Relaxed structures: GaSb/In0.6875Al0.1875Ga0.125As on GaSb(001)

Each layer is strained to the substrate's lattice, and an alloy is one quasirandom cell.

A superlattice of the two layers (Al4As24Ga27In17Sb24), relaxed in r2SCAN:
96
Lattice="8.6394 0 0 0 8.6394 0 0 0 35.6617" pbc="T T T"
Ga 0.017 0.013 0.814
Ga 4.302 0.013 0.76
Ga 0.017 4.305 0.813
Ga 4.3 4.306 0.786
Sb 6.467 0.022 2.29
Sb 2.166 4.323 2.338
Sb 6.472 4.297 2.299
Sb 2.172 8.635 2.328
Ga 2.166 2.157 3.843
Ga 6.474 2.158 3.84
Ga 6.474 6.48 3.799
Ga 2.165 6.481 3.85
Sb 8.628 6.482 5.348
Sb 0 2.158 5.358
Sb 4.321 2.159 5.367
Sb 4.332 6.48 5.357
Ga 4.324 4.322 6.882
Ga 8.637 4.322 6.879
Ga 4.324 8.638 6.883
Ga 8.637 8.638 6.88
Sb 6.48 0.001 8.407
Sb 2.163 4.321 8.403
Sb 6.479 4.319 8.408
Sb 2.161 8.638 8.402
Ga 2.165 2.159 9.931
Ga 6.478 2.159 9.932
Ga 2.165 6.481 9.928
Ga 6.478 6.481 9.929
Sb 0 2.161 11.449
Sb 0.002 6.479 11.442
Sb 4.324 2.154 11.466
Sb 4.322 6.487 11.459
Ga 4.323 4.324 12.978
Ga 8.638 4.324 12.969
Ga 4.324 8.636 13.007
Ga 8.638 8.636 12.963
Sb 2.157 4.325 14.488
Sb 6.485 4.333 14.5
Sb 2.138 8.638 14.504
Sb 6.505 8.628 14.517
Ga 2.136 2.169 16.014
Ga 6.507 2.168 16.012
Ga 2.137 6.475 16.025
Ga 6.508 6.473 16.066
Sb 4.323 2.139 17.473
Sb 4.301 6.505 17.519
Sb 0 2.235 17.567
Sb 0.026 6.406 17.612
Al 0.018 4.298 19.228
In 4.298 4.301 19.193
In 0.021 0.022 19.262
In 4.296 0.025 19.275
As 2.068 4.222 20.645
As 6.571 4.33 20.565
As 6.48 8.625 20.748
As 2.155 0.108 20.825
Ga 2.137 2.227 22.15
In 6.494 2.219 22.139
In 2.142 6.426 22.146
In 6.498 6.415 22.191
As 4.221 2.27 23.533
As 0.093 2.268 23.568
As 0.023 6.379 23.696
As 4.297 6.371 23.66
In 0.038 0.041 25.018
In 4.274 0.038 25.016
Al 0.034 4.286 25.006
Ga 4.273 4.281 24.992
As 6.477 4.297 26.244
As 2.153 4.216 26.366
As 6.485 0 26.455
As 2.147 0.097 26.577
Al 2.146 2.217 27.862
In 6.499 2.217 27.861
In 2.145 6.414 27.872
In 6.502 6.404 27.867
As 4.218 2.19 29.212
As 0.107 2.287 29.297
As 4.313 6.463 29.342
As 0.016 6.361 29.426
In 0.04 0.044 30.748
In 4.275 0.051 30.754
Al 0.038 4.28 30.784
In 4.279 4.281 30.801
As 6.586 4.292 32.123
As 6.48 0.02 32.188
As 2.154 0.105 32.324
As 2.052 4.218 32.258
In 6.504 6.458 33.638
Ga 2.133 2.178 33.703
In 6.5 2.175 33.687
In 2.136 6.464 33.688
As 0.092 2.157 35.141
As 4.223 2.177 35.088
As 4.33 6.464 35.151
As 8.628 6.481 35.205
